Relaxed structures from a DFT study of a regular Si-N bond near the interface of Si2N2O on Si(001)

They can include metastable forms and reference structures, such as a clean host or a free molecule. Learned potentials proposed many of the starting structures, and made any amorphous part.

A reaction's end (H10N50O25Si161), relaxed in HSE06:
246
Lattice="11.5491 0 0 0 11.5491 0 -0.0578 0.2343 28.0609" pbc="T T T"
O 7.349 7.479 0.102
N 11.332 0.231 0.158
N 3.509 3.313 0.359
Si 9.509 3.909 0.714
Si 6.548 11.498 0.677
Si 1.382 0.324 0.888
Si 5.101 3.684 0.938
Si 5.885 7.626 0.859
Si 1.359 7.747 0.912
Si 9.709 0.101 0.972
Si 10.475 7.801 1.013
Si 2.083 4.008 1.129
Si 1.893 9.797 2.035
Si 5.822 1.806 2.128
Si 9.624 5.861 2.089
Si 5.963 9.646 2.09
Si 9.535 2.06 2.246
Si 5.583 5.707 2.189
Si 9.759 9.681 2.252
Si 1.677 2.077 2.408
Si 1.921 5.964 2.365
Si 7.642 5.811 3.449
Si 3.897 9.757 3.372
Si 3.809 1.912 3.489
Si 7.637 1.992 3.598
Si 11.475 5.768 3.601
Si 7.785 9.619 3.566
Si 0.093 9.745 3.616
Si 11.366 2.04 3.741
Si 3.825 5.927 3.692
Si 3.835 3.879 4.867
Si 7.674 3.939 4.902
Si 7.682 7.704 4.91
Si 11.533 7.762 4.915
Si 3.864 7.899 4.912
Si 3.828 11.589 4.886
Si 7.701 11.579 4.911
Si 11.514 0.073 5.012
Si 11.478 3.943 5.052
Si 1.926 0.071 6.297
Si 5.758 0.059 6.256
Si 1.932 3.897 6.269
Si 5.743 3.936 6.25
Si 9.543 3.937 6.339
Si 9.603 7.75 6.296
Si 1.923 7.789 6.271
Si 5.767 7.803 6.298
Si 9.58 11.594 6.335
Si 1.925 2 7.647
Si 5.76 2.009 7.609
Si 1.94 5.83 7.609
Si 5.734 5.842 7.637
Si 9.58 1.996 7.665
Si 9.586 5.842 7.69
Si 1.896 9.7 7.659
Si 5.761 9.722 7.666
Si 9.576 9.675 7.685
Si -0.016 2.009 8.989
Si 3.845 2.026 8.993
Si 7.656 2.007 9.014
Si 0.012 5.805 8.978
Si 3.821 5.821 9.015
Si 7.648 5.833 9.027
Si 3.827 9.717 9.023
Si 11.526 9.695 9.024
Si 7.658 9.72 9.058
Si 0.003 7.723 10.321
Si 3.821 7.756 10.336
Si -0.017 0.108 10.357
Si 3.832 0.132 10.366
Si 7.658 0.12 10.408
Si -0.003 3.905 10.393
Si 3.814 3.908 10.418
Si 7.66 3.902 10.414
Si 7.646 7.761 10.362
Si 9.616 7.722 11.642
Si 9.618 0.125 11.721
Si 1.907 0.17 11.723
Si 5.719 7.73 11.709
Si 1.91 7.758 11.698
Si 5.722 0.139 11.771
Si 1.89 3.903 11.817
Si 5.731 3.886 11.793
Si 9.616 3.897 11.758
Si 9.644 9.67 12.922
Si 1.899 9.745 12.951
Si 5.693 9.686 12.979
Si 5.745 5.821 13.115
Si 9.58 5.849 13.069
Si 1.919 5.873 13.125
Si 9.647 1.997 13.184
Si 1.877 2.001 13.262
Si 5.713 2.018 13.259
Si 7.69 9.6 14.162
Si 3.767 9.699 14.329
Si -0.003 9.81 14.285
Si 11.495 5.961 14.415
Si 7.723 1.986 14.539
Si 3.852 5.811 14.514
Si 7.674 5.791 14.468
Si 3.774 1.993 14.706
Si 11.504 2.019 14.698
Si 7.671 11.41 15.575
Si 3.794 7.815 15.727
Si 7.643 7.808 15.656
Si -0.021 7.976 15.673
Si 7.765 3.927 15.944
Si -0.022 4.148 15.881
Si 3.771 11.444 15.892
Si 11.417 11.471 15.951
Si 3.784 4.01 16.082
Si 9.554 8.235 16.916
Si 5.847 10.776 16.856
Si 5.731 8.306 16.956
Si 1.855 7.828 17.081
Si 1.809 11.049 17.248
Si 9.34 11.13 17.189
Si 5.835 3.727 17.295
Si 9.703 4.42 17.327
Si 1.782 4.548 17.36
O 9.252 1.016 18.023
N 1.69 6.252 18.037
N 1.879 9.399 17.985
N 9.084 9.589 18.06
N 6.025 2.243 18.315
H 10.019 3.36 18.306
O 5.586 7.452 18.354
O 1.607 3.361 18.513
Si 9.756 6.578 18.456
N 1.933 0.56 18.619
Si 6.116 0.525 18.74
N 6.217 4.761 18.7
H 3.44 6.071 19.043
N 8.272 7.135 19.136
H 4.007 3.712 19.28
Si 5.647 6.227 19.421
Si 8.802 1.507 19.495
Si 1.718 2.072 19.507
Si 8.305 8.842 19.497
Si 6.57 3.321 19.564
N 10.995 7.017 19.647
N 4.849 11.123 19.567
Si 1.083 6.542 19.687
Si 1.586 9.403 19.688
Si 3.269 11.689 19.733
N 7.457 0.514 19.882
N 4.025 6.012 19.875
N 8.187 3.062 19.984
H 8.05 6.689 20.021
O 6.844 9.401 19.964
O 0.013 9.646 20.005
N 3.209 1.691 20.327
N 2.005 7.895 20.365
O 10.083 1.241 20.45
Si 4.074 3.079 20.605
N 2.505 10.478 20.649
N 1.407 5.289 20.727
Si 10.831 8.379 20.732
Si 5.519 9.994 20.759
O 5.679 3.099 20.917
O 6.364 6.518 20.894
N 0.767 2.523 20.953
N 9.216 8.767 20.967
Si 3.069 5.53 21.177
N 4.721 8.593 21.459
Si 7.473 0.346 21.595
Si 10.806 2.128 21.61
Si 8.384 3.278 21.704
N 3.167 3.925 21.736
O 9.988 3.538 21.819
Si 1.412 3.912 21.753
Si 3.053 8.113 21.793
N 6.005 11.144 21.984
H 7.624 4.43 22.166
Si 5.909 7.482 22.156
O -0.046 8.184 22.196
Si 2.393 10.719 22.316
N 8.701 10.987 22.332
N 8.018 1.771 22.496
N 3.05 6.564 22.517
Si 8.676 9.305 22.496
N 7.151 8.522 22.79
O 1.057 11.434 22.816
O 3.595 11.606 22.837
N 2.538 9.196 23.007
N 10.735 1.441 23.211
Si 5.121 0.281 23.251
H 5.997 2.513 23.31
Si 9.128 0.722 23.404
N 5.138 1.99 23.386
N 0.832 4.285 23.391
N 5.377 6.403 23.485
H 6.75 8.927 23.635
Si 11.083 8.069 23.756
Si 0.802 1.096 23.863
N 2.184 2.15 23.918
O 7.941 6.058 23.876
N 10.52 6.493 23.94
N 9.732 9.136 23.919
Si 3.766 5.975 23.979
Si 3.858 2.596 24.291
N 3.494 4.309 24.407
Si 11.317 5.092 24.384
Si 6.524 5.983 24.629
Si 1.886 3.701 24.659
Si 2.164 9.327 24.659
Si 9.206 5.932 24.83
N 5.443 11.333 24.846
N 0.846 8.195 24.874
H 1.729 10.666 24.925
N 8.529 11.574 24.907
N 9.882 4.347 25.007
H 5.178 10.414 25.174
O 6.543 4.491 25.257
Si 9.212 10.044 25.285
O 0.565 0.72 25.428
N 3.201 6.785 25.404
N 0.703 5.484 25.829
O 6.442 7.134 25.781
O 3.416 9.295 25.765
Si 1.507 6.958 25.87
N 4.119 2.063 25.955
Si 5.428 0.982 26.068
N 6.87 1.963 26.142
O 8.103 9.194 26.127
O 8.915 6.679 26.245
N 9.798 1.743 26.325
N 1.644 3.221 26.323
O 10.421 10.5 26.279
Si 8.262 0.986 26.369
Si 9.769 3.436 26.44
Si 10.984 0.485 26.53
Si 6.884 3.625 26.608
Si 7.71 7.711 26.609
Si 3.532 7.932 26.657
Si 2.945 2.418 27.14
Si 0.809 4.399 27.239
N 8.384 3.885 27.364
N 1.975 7.632 27.398
O 5.446 11.693 27.475
O 5.803 4.213 27.611
N 10.797 3.989 27.687
O 4.698 8.008 27.737
H 10.018 8.168 27.661
O 2.407 1.004 27.79
N 8.145 0.296 28.004
